Relaxed structures: Fddd Ag2SO4(011) on I-42d CuInSe2(110)

2 cells of Ag2SO4(011) on 2 of CuInSe2(110), with [01-1] along [1-10]; the film is strained by +1.1% and +0.6% in the plane and −1.4% along its normal. The learned potential PET-MAD placed the film on the substrate, for up to three pairs of terminations. DFT then relaxed up to 6 Å on each side of the interface, with the rest of the substrate held and the rest of the film rigid, and the same atoms of each slab alone.

The interface (40 Ag, 22 Cu, 22 In, 80 O, 20 S and 44 Se atoms), relaxed in r2SCAN+rVV10:
228
Lattice="4.7131 6.689 0 -9.4933 6.689 0 0 0 53.76" pbc="T T F"
Se -6.941 7.616 6.516
Se 0.162 7.616 6.516
Se -2.388 4.078 6.683
Se -4.778 10.767 6.683
In -9.012 6.515 7.388
In -1.908 6.515 7.388
Cu -6.826 9.763 7.404
Cu 0.277 9.763 7.404
Cu -6.184 6.815 8.625
Cu 0.919 6.815 8.625
Se -5.91 4.343 8.729
Se 1.193 4.343 8.729
In -1.187 3.265 8.83
In -3.577 9.954 8.83
Se -3.761 7.378 8.961
Se 3.342 7.378 8.961
Se -7.209 7.451 10.729
Se -0.106 7.451 10.729
Cu -2.399 6.683 10.836
Cu 4.705 6.683 10.836
In -4.744 3.377 10.852
In 2.359 3.377 10.852
Se -2.302 4.273 10.987
Se -4.692 10.962 10.987
Se -1.115 0.937 12.777
Se -3.506 7.626 12.777
Cu -1.195 3.345 12.901
In -5.942 6.689 12.901
In 1.161 6.689 12.901
Cu -3.585 10.034 12.901
Se 1.099 4.08 13.024
Se -1.291 10.769 13.024
Se -2.453 4.08 14.823
Se -4.843 10.769 14.823
In 0 0 14.946
Cu -4.747 3.344 14.946
Cu 2.357 3.344 14.946
In -2.39 6.689 14.946
Se -7.057 7.626 15.07
Se 0.046 7.626 15.07
Se -5.862 4.282 16.869
Se 1.241 4.282 16.869
In -1.195 3.345 16.992
Cu -5.942 6.689 16.992
Cu 1.161 6.689 16.992
In -3.585 10.034 16.992
Se -3.648 7.424 17.116
Se 3.455 7.424 17.116
Se -7.199 7.424 18.914
Se -0.096 7.424 18.914
Cu 0 0 19.038
In -4.747 3.344 19.038
In 2.357 3.344 19.038
Cu -2.39 6.689 19.038
Se -2.31 4.282 19.161
Se -4.701 10.971 19.161
Se -1.115 0.937 20.96
Se -3.506 7.626 20.96
Cu -1.195 3.345 21.083
In -5.942 6.689 21.083
In 1.161 6.689 21.083
Cu -3.585 10.034 21.083
Se 1.099 4.08 21.207
Se -1.291 10.769 21.207
Se -2.472 4.068 22.991
Se -4.833 10.737 23.018
Cu 2.352 3.373 23.143
In -2.398 6.676 23.118
Cu -0.055 10.029 23.147
In -4.802 13.344 23.134
Se 0.025 7.625 23.242
Se -7.097 7.65 23.207
In -1.144 3.296 25.102
Se -5.878 4.304 25.07
Se 1.263 4.285 25.088
Cu -6.012 6.695 25.111
Cu 1.036 6.671 25.215
In -3.594 10.037 25.217
Se -3.717 7.41 25.267
Se 3.358 7.389 25.268
Cu -2.218 6.279 26.644
Se -7.329 7.322 26.995
Cu 4.594 6.599 27.129
In 0.047 9.953 27.124
Se -0.153 7.397 27.167
In -7.109 9.87 27.198
Se -2.201 4.039 27.354
Se -4.725 10.922 27.375
Ag 1.971 7.328 28.498
O 1.569 4.357 28.791
Ag -5.859 7.111 28.908
O -0.605 0.915 29.02
O -5.254 4.303 28.972
Ag -1.533 6.031 29.208
O -2.718 8.017 29.339
Ag -2.889 11.355 29.293
S 1.103 4.549 30.202
O 0.401 9.147 30.248
S -0.066 0.425 30.335
S -4.594 3.893 30.313
O -0.354 4.306 30.259
O -4.829 12.323 30.328
O -3.357 4.68 30.486
O 1.394 5.973 30.542
O -8.191 7.648 30.499
S -3.38 8.194 30.641
O -4.694 7.48 30.656
O -3.585 9.64 30.899
O 1.817 3.658 31.126
O -0.93 0.919 31.442
O -5.57 4.255 31.362
Ag -0.276 7.281 31.655
Ag -1.76 3.172 31.769
Ag -6.539 6.507 31.807
O -2.576 7.608 31.753
Ag -5.475 10.719 31.894
Ag 1.133 2.135 32.817
Ag 2.345 6.301 32.832
Ag -3.49 5.618 32.883
O -1.102 5.397 33.093
O 1.434 8.588 33.092
O -5.892 8.722 33.107
Ag -2.218 9.883 33.113
O -3.321 11.941 33.088
O -0.483 3.32 34.165
O -5.23 6.664 34.165
O -0.723 8.477 34.176
O -5.47 11.821 34.176
S -0.494 4.798 34.309
S -5.241 8.142 34.309
S 0.67 8.977 34.31
S -4.076 12.322 34.31
O -4.046 3.767 34.449
O -8.792 7.111 34.449
O 0.897 5.303 34.451
O -3.85 8.648 34.451
O -1.268 5.176 35.519
O 1.305 8.386 35.515
O -6.015 8.521 35.519
O -3.442 11.73 35.515
Ag -1.009 1.575 35.709
Ag 2.55 4.062 35.712
Ag -5.756 4.919 35.709
Ag -2.196 7.406 35.712
Ag -2.865 3.979 36.812
Ag 0.705 6.469 36.807
Ag -7.612 7.323 36.812
Ag -4.041 9.813 36.807
O 0.952 2.861 37.001
O -3.794 6.205 37.001
O 3.101 6.35 37.005
O -1.645 9.695 37.005
O -1.21 2.745 38.078
O -5.957 6.09 38.078
O -1.003 7.622 38.067
O -5.75 10.966 38.067
S 0.183 3.246 38.212
S 3.732 5.755 38.211
S -4.563 6.59 38.212
S -1.015 9.1 38.211
O 0.181 4.724 38.35
O -4.566 8.069 38.35
O 0.377 9.605 38.352
O -4.37 12.95 38.352
O 0.818 2.654 39.417
O -3.928 5.999 39.417
O 2.958 6.134 39.421
O -1.788 9.478 39.421
Ag -1.53 5.877 39.611
Ag 2.03 8.364 39.613
Ag -6.276 9.221 39.611
Ag -2.716 11.708 39.613
Ag 0.218 0.737 40.709
Ag -4.528 4.082 40.709
Ag 1.361 4.936 40.713
Ag -3.386 8.281 40.713
O -2.132 3.963 40.907
O 0.432 7.163 40.903
O -6.879 7.308 40.907
O -4.315 10.507 40.903
O -1.49 1.89 41.969
O -6.237 5.235 41.969
O -1.73 7.047 41.98
O -6.477 10.392 41.98
S -1.501 3.368 42.113
S -6.248 6.713 42.113
S -0.337 7.548 42.114
S -5.083 10.893 42.114
O -0.11 3.874 42.254
O -4.857 7.218 42.254
O -0.34 9.026 42.252
O -5.086 12.371 42.252
O -2.268 3.747 43.328
O 0.291 6.958 43.326
O -7.014 7.092 43.328
O -4.456 10.303 43.326
Ag 1.616 2.659 43.592
Ag -3.131 6.003 43.592
Ag 2.697 6.913 43.588
Ag -2.049 10.258 43.588
Ag -0.155 4.951 44.591
Ag -4.902 8.296 44.591
Ag 0.701 9.348 44.596
Ag -4.045 12.692 44.596
O -0.14 1.627 44.813
O 2.321 4.906 44.813
O -4.887 4.971 44.813
O -2.425 8.25 44.813
O -1.858 6.187 45.946
O 2.439 8.164 45.948
O -6.605 9.532 45.946
O -2.308 11.508 45.948
S -0.868 1.936 46.086
S 2.85 4.322 46.088
S -5.615 5.281 46.086
S -1.897 7.666 46.088
O -0.874 3.419 46.284
O -5.621 6.764 46.284
O -0.499 8.158 46.296
O -5.245 11.503 46.296
Ag -2.881 4.146 46.849
Ag 0.859 6.508 46.848
Ag -7.628 7.491 46.849
Ag -3.888 9.853 46.848
O -0.223 1.264 47.225
O -4.97 4.609 47.225
O 1.995 4.702 47.223
O -2.752 8.047 47.223

The strained slab of Fddd Ag2SO4(011) alone (40 Ag, 80 O and 20 S atoms), relaxed in r2SCAN+rVV10:
140
Lattice="4.7131 6.689 0 -9.4933 6.689 0 0 0 32" pbc="T T F"
O -0.626 1.002 6.991
O -5.375 4.345 6.988
O 1.855 4.272 7
O -2.892 7.619 7
Ag -1.753 5.799 7.369
Ag 1.993 8.146 7.371
Ag -6.5 9.141 7.37
Ag -2.755 11.491 7.372
O -0.015 8.889 7.947
O -4.761 12.235 7.948
O -0.384 4.16 7.956
O -5.129 7.504 7.957
S 0.011 0.341 8.141
S -4.736 3.685 8.138
S 1.022 4.636 8.156
S -3.725 7.981 8.158
O -3.333 4.156 8.284
O 1.006 6.113 8.33
O -8.079 7.5 8.288
O -3.74 9.458 8.334
O -0.727 0.658 9.407
O -5.471 4.001 9.406
O 1.563 4.021 9.411
O -3.183 7.365 9.412
Ag -1.599 2.982 9.626
Ag -6.345 6.324 9.627
Ag -0.704 7.353 9.63
Ag -5.452 10.698 9.63
Ag 1.178 2.03 10.627
Ag -3.569 5.373 10.626
Ag 2.267 6.285 10.635
Ag -2.479 9.63 10.636
O -1.147 5.349 10.889
O 1.402 8.552 10.882
O -5.893 8.694 10.889
O -3.345 11.896 10.882
O -0.511 3.278 11.96
O -5.258 6.623 11.96
O -0.752 8.435 11.971
O -5.498 11.78 11.971
S -0.522 4.756 12.104
S -5.269 8.101 12.104
S 0.642 8.936 12.105
S -4.104 12.28 12.105
O -4.074 3.725 12.243
O 0.869 5.262 12.245
O -8.82 7.07 12.243
O -3.878 8.606 12.245
O -1.296 5.135 13.313
O 1.277 8.344 13.31
O -6.043 8.479 13.313
O -3.47 11.689 13.31
Ag -1.037 1.533 13.503
Ag 2.522 4.02 13.506
Ag -5.784 4.878 13.503
Ag -2.224 7.365 13.506
Ag -2.894 3.937 14.606
Ag 0.677 6.427 14.601
Ag -7.64 7.282 14.606
Ag -4.07 9.772 14.601
O 0.924 2.819 14.796
O -3.822 6.164 14.796
O 3.073 6.309 14.8
O -1.673 9.653 14.8
O -1.238 2.704 15.873
O -5.985 6.048 15.873
O -1.032 7.58 15.861
O -5.778 10.925 15.861
S 0.155 3.204 16.006
S 3.704 5.714 16.006
S -4.591 6.549 16.006
S -1.043 9.058 16.006
O 0.153 4.683 16.145
O -4.594 8.027 16.145
O 0.348 9.564 16.147
O -4.398 12.908 16.147
O 0.79 2.613 17.212
O -3.957 5.957 17.212
O 2.93 6.092 17.215
O -1.816 9.437 17.215
Ag -1.558 5.835 17.405
Ag 2.002 8.322 17.408
Ag -6.304 9.18 17.405
Ag -2.745 11.667 17.408
Ag 0.19 0.696 18.503
Ag -4.556 4.04 18.503
Ag 1.333 4.895 18.508
Ag -3.414 8.239 18.508
O -2.16 3.922 18.701
O 0.404 7.121 18.697
O -6.907 7.266 18.701
O -4.343 10.466 18.697
O -1.518 1.849 19.763
O -6.265 5.193 19.763
O -1.759 7.006 19.774
O -6.505 10.351 19.774
S -1.53 3.327 19.907
S -6.276 6.671 19.907
S -0.365 7.506 19.908
S -5.112 10.851 19.908
O -0.138 3.832 20.049
O -4.885 7.177 20.049
O -0.368 8.985 20.047
O -5.114 12.329 20.047
O -2.296 3.706 21.123
O 0.263 6.916 21.12
O -7.043 7.05 21.123
O -4.484 10.261 21.12
Ag 1.587 2.617 21.387
Ag -3.159 5.962 21.387
Ag 2.669 6.872 21.383
Ag -2.077 10.216 21.383
Ag -0.183 4.91 22.386
Ag -4.93 8.254 22.386
Ag 0.673 9.306 22.391
Ag -4.074 12.651 22.391
O -0.168 1.585 22.608
O -4.915 4.93 22.608
O 2.293 4.864 22.608
O -2.453 8.209 22.608
O -1.886 6.146 23.74
O 2.411 8.122 23.742
O -6.633 9.49 23.74
O -2.336 11.467 23.742
S -0.896 1.895 23.881
S 2.822 4.28 23.882
S -5.643 5.239 23.881
S -1.925 7.625 23.882
O -0.902 3.378 24.079
O -5.649 6.722 24.079
O -0.527 8.117 24.09
O -5.274 11.461 24.09
Ag -2.909 4.105 24.643
Ag 0.831 6.467 24.642
Ag -7.656 7.449 24.643
Ag -3.916 9.811 24.642
O -0.251 1.223 25.02
O -4.998 4.567 25.02
O 1.967 4.661 25.017
O -2.78 8.005 25.017
